Relaxed structures: amorphous SiO2/HfO2 with an oxide layer of 50% Ho and 50% Zr

Each slab has the added oxide between SiO2 below and HfO2 above. Learned potentials melted, quenched and relaxed it. DFT then relaxed only its middle, for up to 12 steps.

A slab (Hf24Ho4O110Si24Zr4), relaxed in r2SCAN:
166
Lattice="10.5 0 0 0 10.5 0 0 0 29" pbc="T T F"
O 1.498 8.148 5.11
O 4.139 8.991 5.24
O 9.318 9.075 5.212
O 3.448 6.298 5.53
O 6.758 9.815 5.48
Si 2.994 7.885 5.713
Si 0.307 8.926 5.901
O 0.81 10.486 6.005
Si 8.231 9.89 6.138
Si 5.265 9.789 6.166
O 5.073 0.924 6.34
O 8.931 0.849 6.53
O 4.364 3.748 6.571
O 0.397 2.699 6.782
Si 3.603 5.219 6.791
Si 0.012 1.104 6.893
Si 4.455 2.186 7.178
O 2.082 4.79 7.222
O 2.825 8.132 7.321
O 10.45 8.149 7.32
O 2.952 1.601 7.376
O 5.263 8.869 7.544
O 8.076 9.159 7.571
Si 1.056 3.74 7.891
O 4.382 6.175 7.899
O 8.307 6.559 7.991
Si 9.045 8.014 8.149
Si 4.171 7.804 8.179
O 0.596 0.721 8.391
O 5.297 2.321 8.576
Si 2.056 1.378 8.709
O 6.665 4.502 8.692
O 10.365 4.466 8.698
O 1.797 2.919 9.124
Si 7.527 5.794 9.239
Si 6.298 3.15 9.542
O 9.366 8.13 9.713
O 3.716 8.337 9.651
O 2.853 0.474 9.784
O 7.453 2.036 9.87
O 6.598 6.877 10.049
O 9.406 0.206 10.056
O 1.158 9.07 10.187
Si 9.933 4.312 10.271
O 8.562 5.155 10.325
Si 2.708 9.425 10.298
Si 10.098 9.305 10.53
Si 8.703 1.493 10.73
O 9.714 2.76 10.781
O 5.768 3.681 10.978
O 0.529 4.897 11.293
O 7.428 8.958 11.489
Si 6.616 7.537 11.569
O 3.04 9.605 11.881
O 5.156 8.109 11.977
O 9.868 9.251 12.127
O 8.366 0.89 12.254
O 5.008 1.579 12.267
Si 5.715 2.991 12.468
Si 8.353 9.718 12.573
O 1.995 3.138 12.694
O 7.111 6.502 12.664
Si 0.942 4.333 12.773
Ho 3.062 1.276 12.893
Si 4.038 8.731 12.906
O 7.136 3.131 13.273
O 4.721 3.922 13.442
O 3.229 7.439 13.423
O 10.135 3.904 13.655
O 1.27 5.726 13.654
O 4.266 9.88 13.998
O 7.92 9.433 14.068
Ho 6.973 5.171 14.298
Si 1.887 7.133 14.253
O 0.815 8.31 14.297
Ho 9.014 2.223 14.355
O 0.125 0.838 14.62
O 3.701 1.887 14.867
Si 4.147 3.447 14.936
O 8.594 6.3 15.205
O 5.783 6.66 15.335
O 2.951 4.342 15.528
Ho 10.431 5.224 15.6
Zr 7.558 8.05 15.619
Zr 0.54 9.784 15.678
O 5.415 4.039 15.847
O 2.277 6.782 15.786
Zr 4.513 0.131 15.982
O 9.241 3.516 16.07
Zr 4.113 6.028 16.276
O 9.29 8.911 16.298
O 5.903 9.149 16.26
O 2.497 9.698 16.26
O 5.883 1.472 16.354
Hf 6.009 2.994 17.666
O 7.543 7.477 17.735
O 0.561 4.9 17.793
O 4.128 7.505 17.798
O 7.828 2.084 17.878
O 3.923 2.305 17.878
O 0.504 10.113 17.907
O 0.657 2.352 17.97
O 7.468 4.59 17.972
O 3.972 4.915 17.975
O 0.626 7.634 17.983
O 4.223 10.095 18.052
Hf 9.326 3.418 18.215
Hf 2.349 8.77 18.237
O 7.621 9.933 18.248
Hf 2.325 3.467 18.35
Hf 9.331 8.726 18.373
Hf 5.911 8.804 18.351
Hf 7.506 5.966 19.449
Hf 0.598 0.928 19.514
O 5.879 2.025 19.506
Hf 0.587 6.167 19.467
Hf 7.649 0.912 19.565
Hf 4.117 0.984 19.555
Hf 4.163 6.142 19.586
O 9.266 7.189 19.679
O 2.401 7.26 19.687
O 5.874 7.294 19.698
O 9.393 2.032 19.79
O 2.35 2.06 19.834
O 2.27 4.733 19.943
O 9.352 4.718 19.881
O 2.33 10.001 19.872
O 5.792 4.812 20.019
O 5.794 10.04 20.027
O 9.45 10.001 20.003
O 4.078 0.649 21.638
O 0.593 0.657 21.644
O 7.597 0.651 21.643
O 0.594 5.906 21.639
O 4.094 5.902 21.642
O 7.576 5.905 21.643
O 0.588 3.383 21.841
O 4.087 3.373 21.825
O 7.582 3.379 21.831
O 0.593 8.629 21.831
O 4.091 8.625 21.833
O 7.594 8.629 21.841
Hf 2.34 4.496 22.122
Hf 5.833 4.498 22.126
Hf 9.335 4.494 22.124
Hf 2.341 9.747 22.124
Hf 5.84 9.74 22.122
Hf 9.344 9.748 22.13
Hf 0.589 1.91 23.227
Hf 4.085 1.909 23.219
Hf 7.585 1.912 23.222
Hf 0.592 7.162 23.221
Hf 4.09 7.158 23.226
Hf 7.589 7.158 23.228
O 2.337 0.618 23.599
O 5.835 0.618 23.586
O 9.342 0.62 23.601
O 9.331 3.059 23.649
O 2.342 5.869 23.593
O 5.835 5.866 23.604
O 9.338 5.869 23.59
O 2.342 3.061 23.65
O 5.832 3.059 23.65
O 2.34 8.311 23.652
O 5.839 8.308 23.653
O 9.345 8.309 23.653

A slab (Hf24Ho4O110Si24Zr4), relaxed in r2SCAN:
166
Lattice="10.5 0 0 0 10.5 0 0 0 29" pbc="T T F"
O 9.98 6.447 5.13
O 8.835 9.25 5.151
O 1.002 4.284 5.476
O 8.344 1.584 5.557
Si 9.176 7.733 5.769
O 4.013 0.08 5.932
O 3.7 4.014 5.894
O 8.813 4.104 5.872
O 5.351 8.254 5.924
O 2.123 1.965 5.997
Si 10.143 5.045 5.971
O 7.734 7.048 5.961
Si 8.335 0.041 6.08
O 6.27 3.27 6.142
Si 2.203 3.553 6.302
Si 7.845 2.907 6.393
O 1.362 9.98 6.356
O 6.756 10.362 6.419
O 5.545 5.747 6.512
Si 5.262 9.753 6.548
Si 2.582 0.539 6.584
Si 6.294 7.138 6.642
Si 5.084 4.227 6.71
O 10.095 8.07 7.065
O 9.394 0.018 7.335
Si 0.196 9.522 7.421
O 10.331 5.324 7.573
O 1.98 3.914 7.89
O 7.871 2.614 8.008
O 4.989 9.603 8.135
O 2.798 0.661 8.183
O 6.611 7.559 8.189
O 4.756 4.007 8.28
Si 0.583 4.335 8.62
O 10.26 2.956 8.792
O 0.914 9.46 8.869
Si 6.126 8.868 9.077
Si 8.693 2.973 9.315
Si 2.347 10.154 9.396
O 7.075 10.131 9.54
O 5.844 2.063 9.665
O 7.994 4.382 9.739
Si 4.824 3.326 9.756
O 3.037 8.766 9.867
O 0.937 5.149 9.955
O 3.442 2.648 10.273
Ho 0.507 7.429 10.274
Si 6.844 1.009 10.402
O 9.082 6.668 10.398
O 5.561 8.246 10.416
O 8.314 1.841 10.451
O 2.186 0.478 10.722
O 5.184 4.497 10.838
Si 8.539 5.305 10.977
O 3.63 6.706 11.109
Si 4.085 8.263 11.082
Si 2.645 1.861 11.435
O 9.523 4.173 11.665
O 6.446 0.929 11.946
O 1.212 2.462 11.873
Si 4.211 5.375 11.852
O 10.398 8.72 11.879
O 3.004 4.423 12.249
Zr 1.018 4.515 12.165
O 0.993 6.543 12.244
O 7.53 5.476 12.263
O 4.125 9.195 12.351
Ho 8.026 2.669 12.796
O 3.25 1.528 12.915
Si 0.122 7.676 13.063
O 4.903 5.972 13.165
O 9.748 1.668 13.58
Ho 4.96 0.172 13.659
O 9.373 6.832 13.681
Si 8.151 5.798 13.781
Zr 1.27 1.794 14.044
O 0.748 3.907 14.045
O 8.555 4.31 14.342
O 1.085 8.167 14.25
O 7.107 1.492 14.405
O 5.827 3.993 14.594
Si 5.507 5.579 14.609
O 6.947 6.403 14.668
O 8.031 9.259 14.719
O 2.875 10.253 14.965
O 0.385 0.003 15.141
Hf 8.829 0.479 15.051
Si 1.53 9.346 15.237
O 5.333 9.229 15.316
O 1.303 2.452 15.889
Zr 10.081 3.871 15.87
O 4.649 6.067 15.865
Hf 6.656 2.873 16.048
O 8.719 2.369 16.198
O 5.179 1.625 16.3
Zr 6.997 8.967 16.432
O 9.636 5.574 16.62
O 1.988 8.587 16.603
Hf 3.929 9.443 16.797
O 8.308 10.456 16.956
O 6.409 4.46 17.427
O 7.061 7.25 17.572
Hf 5.173 6.156 17.796
O 5.723 9.946 17.781
Ho 1.75 1.888 17.939
O 10.37 8.135 17.937
O 3.28 0.323 18.048
O 10.325 3.094 17.968
O 3.989 7.841 17.978
O 3.693 2.898 18.089
O 6.979 2.159 18.193
Hf 5.055 1.338 18.295
Hf 9 6.697 18.269
Hf 1.848 7.256 18.316
Hf 8.935 1.314 18.434
O 3.117 5.571 18.416
O 0.303 0.422 18.529
O 0.495 5.816 18.935
O 8.488 5.102 19.387
Hf 6.913 3.842 19.484
Hf 3.591 4.074 19.648
Hf 10.331 4.13 19.675
O 5.372 5.241 19.651
Hf 10.205 9.28 19.669
O 8.613 10.462 19.738
O 1.704 3.108 19.948
O 8.899 7.749 20.033
O 1.616 8.146 19.994
O 5.205 2.613 20.066
O 8.726 2.706 20.059
O 3.45 3.914 21.73
O 6.955 3.918 21.733
O 10.451 3.915 21.727
O 3.465 9.168 21.738
O 6.961 9.169 21.742
O 10.456 9.165 21.739
O 3.456 1.392 21.928
O 6.957 1.395 21.934
O 10.456 1.391 21.921
O 3.456 6.644 21.925
O 6.956 6.645 21.932
O 10.456 6.644 21.925
Hf 1.705 2.509 22.212
Hf 5.205 2.51 22.218
Hf 8.707 2.51 22.215
Hf 1.707 7.76 22.22
Hf 5.208 7.761 22.224
Hf 8.708 7.763 22.225
Hf 3.453 5.174 23.311
Hf 6.955 5.175 23.316
Hf 10.454 5.173 23.31
Hf 3.458 10.426 23.319
Hf 6.958 10.427 23.323
Hf 10.458 10.428 23.317
O 1.704 1.077 23.743
O 5.204 1.077 23.748
O 8.711 1.078 23.745
O 1.703 3.884 23.68
O 5.203 3.884 23.686
O 8.705 3.886 23.684
O 1.705 6.324 23.741
O 5.202 6.324 23.747
O 8.707 6.325 23.745
O 1.71 9.135 23.689
O 5.208 9.137 23.694
O 8.708 9.136 23.697

A slab (Hf24Ho4O110Si24Zr4), relaxed in r2SCAN:
166
Lattice="10.5 0 0 0 10.5 0 0 0 29" pbc="T T F"
O 6.786 10.088 5.181
O 1.712 0.873 5.309
O 9.535 0.22 5.386
O 4.285 0.281 5.374
O 4.627 8.132 5.44
O 7.779 2.079 5.74
O 3.583 2.873 5.732
O 4.343 5.45 5.687
O 2.183 6.984 5.755
Si 5.308 9.598 5.791
Si 8.001 0.454 5.918
Si 3.167 1.306 5.941
Si 0.483 0.132 6.12
O 9.868 6.897 6.065
Si 3.774 6.914 6.151
O 8.024 4.979 6.331
O 0.832 9.074 6.394
Si 4.42 4.039 6.515
Si 0.841 7.464 6.543
Si 7.532 3.424 6.664
O 5.934 3.531 6.722
Si 8.569 6.41 6.954
O 7.524 7.674 7.196
O 5.565 9.463 7.388
O 7.997 10.326 7.448
O 3.092 1.121 7.546
O 0.487 0.898 7.567
O 3.866 6.94 7.796
Si 7.041 9.083 7.95
O 8.294 2.97 8.015
O 3.903 4.361 8.029
O 1.005 6.893 8.067
Si 1.804 0.98 8.512
O 9.058 6.115 8.464
Si 3.947 5.738 8.902
O 1.899 9.965 9.137
O 6.317 1.31 9.207
Si 10.331 6.803 9.185
Si 7.651 2.285 9.365
O 6.851 9.233 9.535
O 5.379 6.152 9.633
O 9.678 8.209 9.691
O 1.741 1.934 9.849
O 4.357 9.852 9.88
Si 5.837 10.446 10.012
O 8.821 1.455 10.095
O 2.937 5.555 10.12
O 7.2 3.495 10.353
Si 2.837 9.555 10.388
O 0.512 6.136 10.476
O 2.449 8.042 10.801
O 7.536 7.134 10.918
Si 8.776 8.19 11.042
Si 2 6.495 11.059
Si 5.986 6.616 11.074
Si 9.146 0.76 11.517
Si 1.707 1.511 11.477
O 8.62 9.743 11.463
O 2.547 0.106 11.593
O 6.057 0.25 11.568
O 0.166 1.074 11.886
Si 6.94 3.872 11.896
O 5.921 5.147 11.947
O 5.216 7.543 12.093
O 9.679 7.625 12.265
O 2.243 2.569 12.556
O 5.967 2.688 12.606
O 2.16 6.048 12.589
O 8.179 1.407 12.701
Si 6.549 1.132 12.791
O 8.199 4.113 12.808
Ho 4.058 4.062 13.451
Si 9.322 7.829 13.813
O 6.152 0.442 14.155
Ho 5.697 6.985 14.181
O 7.877 7.225 14.249
O 9.607 9.337 14.314
Hf 8.69 3.165 14.529
O 0.002 3.467 14.521
O 3.956 2.326 14.629
Zr 1.82 6.383 14.601
O 10.252 6.733 14.636
O 3.553 7.372 14.59
Ho 1.765 2.435 14.927
O 2.478 4.585 14.918
O 5.429 4.966 14.866
O 8.399 1.427 15.522
O 3.412 10.196 15.474
Zr 4.878 0.944 15.601
O 8.131 4.602 15.786
O 0.609 0.989 16.143
O 1.556 7.918 16.114
Zr 9.364 10.3 16.059
Hf 8.815 6.471 16.197
O 5.517 7.768 16.288
Hf 3.524 8.418 16.32
O 8.329 8.401 16.506
O 5.513 2.331 16.937
Ho 6.219 4.419 16.971
O 2.563 2.471 17.637
O 10.205 6.551 17.602
O 5.365 10.129 17.632
O 7.481 6.327 17.824
O 2.967 6.834 17.791
Hf 6.714 8.433 17.823
O 0.015 9.648 17.861
O 7.936 10.307 17.863
O 2.63 9.662 17.977
Zr 1.354 0.897 18.064
O 7.696 2.969 18.053
Hf 1.161 7.913 18.229
Hf 6.588 1.299 18.361
O 4.817 4.598 18.719
O 10.22 1.348 19.174
O 5.045 8.071 19.21
Hf 3.59 2.991 19.316
O 10.174 4.625 19.312
Hf 9.012 6.246 19.427
O 4.955 1.326 19.549
Hf 9.034 3.076 19.527
Hf 3.859 6.308 19.454
Hf 3.981 9.874 19.474
Hf 9.182 9.852 19.496
O 10.236 8.011 19.735
O 7.72 8.338 19.713
O 2.47 1.06 19.889
O 7.783 1.115 20.014
O 2.607 4.663 19.959
O 7.741 4.711 20.031
O 2.507 8.096 19.96
O 3.671 2.909 21.579
O 8.922 2.905 21.575
O 3.671 6.408 21.578
O 8.92 6.404 21.576
O 3.671 9.906 21.578
O 8.92 9.904 21.576
O 1.143 2.905 21.774
O 6.393 2.904 21.773
O 1.143 6.407 21.773
O 6.392 6.404 21.771
O 1.143 9.907 21.773
O 6.392 9.905 21.771
Hf 2.255 1.156 22.062
Hf 7.505 1.155 22.058
Hf 2.256 4.658 22.062
Hf 7.506 4.655 22.058
Hf 2.257 8.157 22.061
Hf 7.505 8.155 22.058
Hf 4.92 2.905 23.163
Hf 10.168 2.904 23.162
Hf 4.919 6.404 23.162
Hf 10.168 6.404 23.161
Hf 4.919 9.904 23.163
Hf 10.169 9.904 23.162
O 3.622 1.158 23.536
O 8.871 1.157 23.533
O 3.622 4.661 23.538
O 8.872 4.656 23.534
O 3.622 8.158 23.537
O 8.871 8.155 23.534
O 0.814 1.154 23.586
O 6.064 1.155 23.584
O 0.812 4.655 23.584
O 6.064 4.654 23.584
O 0.814 8.155 23.586
O 6.065 8.154 23.582

A slab (Hf24Ho4O110Si24Zr4), relaxed in r2SCAN:
166
Lattice="10.5 0 0 0 10.5 0 0 0 29" pbc="T T F"
O 10.209 9.089 5.427
O 7.659 10.104 5.417
O 9.969 1.146 5.514
O 5.818 1.536 5.532
O 5.078 9.391 5.492
O 4.571 6.675 5.608
O 2.568 8.235 5.627
O 1.618 2.688 5.777
Si 9.177 10.267 5.947
Si 6.171 0 5.993
O 4.926 4.071 5.979
O 2.42 5.132 6.018
Si 4.148 8.184 6.081
Si 1.2 8.951 6.141
O 7.561 3.459 6.166
O 1.77 10.483 6.153
Si 0.911 1.338 6.283
Si 6.017 2.934 6.371
Si 4.015 5.354 6.396
Si 1.333 4.062 6.612
O 10.188 4.301 6.619
Si 8.727 3.839 7.256
O 0.701 8.116 7.445
O 6.209 0.022 7.623
O 9.097 10.41 7.587
O 4.386 8.223 7.704
O 0.667 1.459 7.883
O 5.759 2.565 7.942
O 4.184 5.686 8.005
O 1.819 3.884 8.133
O 8.077 5.046 8.117
O 8.884 2.545 8.229
Si 9.695 1.157 8.473
Si 5.887 1.155 8.733
Si 4.749 7.035 8.764
O 6.361 6.863 8.974
Si 0.97 7.788 8.98
O 1.833 6.421 9.155
O 4.432 0.437 9.307
Si 1.443 4.851 9.354
Si 7.214 5.555 9.448
O 2.059 8.977 9.46
O 10.39 4.92 9.744
O 10.088 7.62 9.744
Si 3.091 10.236 9.937
O 9.85 0.883 10.046
O 2.041 0.966 9.995
O 6.955 1.216 9.957
O 6.201 4.543 10.247
O 4.135 7.248 10.217
O 2.378 4.476 10.632
Si 9.843 6.258 10.628
O 8.273 5.92 10.652
Si 0.708 1.009 10.907
O 3.346 9.848 11.53
Si 7.143 1.153 11.61
O 0.878 2.467 11.593
Ho 2.808 6.591 11.677
O 0.404 6.291 11.847
Si 2.187 3.381 11.851
O 3.652 2.716 11.96
O 0.733 10.277 11.954
O 5.659 0.794 12.106
Zr 5.635 4.019 12.089
O 8.149 0.025 12.204
O 7.435 2.667 12.206
O 8.93 7.907 12.372
Si 2.117 9.761 12.642
O 4.248 5.385 12.703
O 1.832 4.274 13.114
O 1.965 8.212 13.061
Si 8.235 9.15 13.121
Zr 4.27 1.221 13.384
O 6.589 4.995 13.53
Ho 10.494 7.448 13.719
O 6.8 8.768 13.744
O 2.542 0.297 13.778
Ho 8.608 3.955 13.784
O 10.012 2.496 14.204
O 5.056 2.913 14.252
O 9.31 9.238 14.41
O 10.436 5.356 14.53
Si 1.44 4.706 14.635
Zr 4.831 5.396 14.765
O 5.107 0.29 14.941
O 2.606 5.794 14.972
O 4.977 7.242 15.353
Si 0.306 2.161 15.541
O 1.573 3.307 15.531
Hf 6.019 9.055 15.548
O 7.646 3.394 15.58
O 0.508 0.557 15.653
O 7.496 0.222 15.767
Zr 6.261 1.883 15.815
Hf 9.377 10.151 16.342
O 4.496 4.778 16.685
O 9.945 2.425 16.924
O 9.874 8.312 17.002
O 4.656 9.245 17.146
O 4.579 1.775 17.188
Ho 3.194 7.05 17.152
O 7.14 8.475 17.171
O 9.642 5.365 17.407
O 2.031 8.92 17.371
O 1.984 5.23 17.522
O 7.125 5.4 17.471
O 2.022 1.773 17.569
O 7.148 2.006 17.613
Hf 3.096 3.533 17.68
Hf 8.371 3.696 17.674
Hf 3.16 0.072 17.802
Hf 8.464 6.994 17.851
O 9.953 0.062 18.337
O 4.674 7.009 18.695
Hf 0.439 1.815 18.89
Hf 0.54 5.325 18.943
Hf 5.728 5.305 18.924
Hf 0.592 8.747 18.852
Hf 5.846 8.876 18.89
Hf 5.764 1.762 19.017
O 4.539 3.613 19.078
O 9.796 3.5 19.169
O 4.476 0.087 19.271
O 1.831 7.091 19.316
O 9.821 7.118 19.292
O 1.782 0.021 19.409
O 6.983 0.021 19.389
O 1.83 3.546 19.379
O 7.093 3.654 19.413
O 7.104 7.138 19.42
O 0.658 1.821 21.041
O 5.909 1.824 21.045
O 0.664 5.324 21.044
O 5.912 5.322 21.044
O 0.661 8.826 21.044
O 5.912 8.825 21.046
O 3.187 1.823 21.243
O 8.438 1.822 21.241
O 3.191 5.322 21.242
O 8.44 5.323 21.239
O 3.19 8.823 21.242
O 8.439 8.823 21.248
Hf 2.076 0.072 21.527
Hf 7.327 0.073 21.53
Hf 2.077 3.573 21.528
Hf 7.326 3.573 21.528
Hf 2.078 7.073 21.528
Hf 7.328 7.072 21.529
Hf 4.662 1.822 22.632
Hf 9.913 1.821 22.628
Hf 4.664 5.321 22.631
Hf 9.913 5.321 22.629
Hf 4.664 8.823 22.631
Hf 9.916 8.822 22.632
O 0.712 0.074 23.001
O 5.96 0.074 23.003
O 0.709 3.572 22.999
O 5.959 3.571 23.001
O 0.711 7.074 23
O 5.961 7.071 23.002
O 3.518 0.073 23.054
O 8.77 0.074 23.056
O 3.517 3.573 23.057
O 8.768 3.573 23.052
O 3.52 7.073 23.053
O 8.77 7.07 23.055

A slab (Hf24Ho4O110Si24Zr4), relaxed in r2SCAN:
166
Lattice="10.5 0 0 0 10.5 0 0 0 30" pbc="T T F"
O 7.376 3.233 5.338
O 6.539 0.26 5.746
Si 7.037 1.801 6.123
O 9.09 5.178 6.238
O 6.461 5.6 6.292
Si 7.638 4.477 6.379
O 8.537 1.467 6.651
O 10.352 9.984 6.707
O 4.227 7.091 6.752
O 6.605 8.215 6.81
O 0.634 2.072 6.931
O 5.668 2.308 6.863
O 10.481 7.232 6.966
Si 6.073 9.755 6.962
Si 5.798 6.813 7.121
O 4.453 9.65 7.099
Si 9.944 0.983 7.237
O 2.06 8.692 7.233
O 3.15 3.108 7.328
O 0.946 4.693 7.34
Si 10.15 5.696 7.363
Si 0.469 8.68 7.483
Si 3.575 8.362 7.569
Si 1.544 3.213 7.669
O 7.687 3.846 7.877
Si 4.573 2.698 7.988
O 6.627 10.364 8.378
O 5.784 6.479 8.728
O 9.738 0.863 8.838
O 4.537 1.378 8.944
O 5.279 3.87 8.903
O 9.519 5.755 8.856
O 0.088 8.867 9.065
O 3.736 7.984 9.158
O 1.504 2.949 9.256
Si 6.876 3.673 9.261
Si 5.978 0.838 9.51
O 7.007 2.11 9.688
Si 4.659 6.838 9.844
Si 0.032 10.3 9.766
O 1.586 0.245 10.084
O 3.715 5.568 10.124
O 7.533 4.7 10.296
Si 9.088 5.208 10.315
O 9.893 3.792 10.646
Si 0.966 3.346 10.722
O 5.826 0.271 11.019
O 5.265 7.3 11.294
O 1.835 4.466 11.428
O 10.101 10.411 11.354
O 9.363 6.259 11.487
Si 1.128 0.522 11.64
Si 3.291 5.088 11.618
O 0.984 2.123 11.789
O 4.44 4.193 12.307
Si 5.945 0.864 12.542
O 3.104 6.451 12.501
O 6.606 2.349 12.647
O 2.046 10.22 12.653
Si 4.514 7.217 12.755
O 7.62 5.103 12.963
Ho 9.023 2.8 13.102
Si 9.106 5.843 13.094
O 4.4 0.854 13.194
O 4.194 8.713 13.27
O 6.828 10.341 13.414
O 10.066 4.591 13.454
Si 3.398 10.081 13.512
Zr 6.008 4.164 13.602
O 5.292 6.369 13.912
O 10.335 1.474 14.093
O 9.155 7.075 14.097
O 7.944 3.373 14.863
O 2.98 10.267 15.05
Si 6.93 10.161 15.055
O 5.059 3.223 15.161
O 2.02 2.35 15.448
O 6.664 8.562 15.384
Si 0.556 1.584 15.486
O 8.427 10.37 15.542
O 5.807 0.604 15.716
Ho 9.212 8.411 15.747
Hf 4.015 1.459 15.786
Zr 5.361 7.142 15.946
O 6.766 5.401 16.311
O 3.615 7.969 16.34
O 0.696 0.251 16.434
Zr 8.651 4.15 16.498
O 10.208 2.514 16.63
O 10.464 5.213 16.676
O 3.96 5.39 16.745
Ho 1.952 4.158 16.837
O 0.662 8.026 16.887
Hf 2.321 9.313 17.024
Hf 5.479 3.962 17.062
O 3.707 0.308 17.444
O 3.783 2.817 17.38
O 7.298 3.039 17.596
O 8.646 7.437 17.608
O 5.684 7.425 17.955
Hf 10.471 6.694 18.212
Hf 0.005 1.279 18.33
O 8.882 0.068 18.606
O 1.787 5.51 18.648
O 1.591 0.115 18.749
O 8.822 5.226 18.688
Ho 3.789 6.568 18.674
O 1.553 2.757 18.862
O 5.519 4.952 18.881
Hf 7.217 6.583 18.898
O 2.678 8.371 18.901
Hf 3.349 1.453 19.138
Zr 7.374 1.506 19.23
O 5.379 1.971 19.23
O 9.308 2.512 19.399
O 0.048 8.095 19.831
O 7.582 7.958 20.153
Hf 1.952 4.3 20.337
Hf 8.784 4.172 20.421
Hf 1.702 9.386 20.373
Hf 8.878 9.382 20.353
Hf 5.381 3.759 20.488
O 3.497 2.975 20.551
O 3.303 0.18 20.718
O 7.186 2.888 20.704
O 3.556 5.523 20.734
O 0.095 0.105 20.837
O 7.366 0.224 20.765
O 0.109 5.063 20.814
O 7.128 5.395 20.781
O 1.857 4.207 22.48
O 5.351 4.207 22.479
O 8.854 4.212 22.474
O 1.852 9.458 22.477
O 5.36 9.459 22.475
O 8.851 9.46 22.477
O 1.853 1.483 22.677
O 5.357 1.483 22.671
O 8.854 1.488 22.662
O 1.857 6.732 22.672
O 5.354 6.734 22.669
O 8.854 6.735 22.67
Hf 0.102 0.37 22.961
Hf 3.604 0.37 22.96
Hf 7.106 0.367 22.959
Hf 0.104 5.621 22.96
Hf 3.605 5.618 22.965
Hf 7.103 5.619 22.96
Hf 1.854 2.956 24.064
Hf 5.356 2.952 24.062
Hf 8.854 2.954 24.056
Hf 1.854 8.204 24.06
Hf 5.356 8.204 24.06
Hf 8.853 8.204 24.061
O 0.102 4.247 24.431
O 3.604 4.246 24.439
O 7.103 4.245 24.43
O 0.099 9.497 24.433
O 3.604 9.497 24.429
O 7.104 9.496 24.436
O 0.099 1.806 24.487
O 3.606 1.805 24.488
O 7.109 1.803 24.485
O 0.104 7.056 24.486
O 3.606 7.056 24.488
O 7.103 7.053 24.487
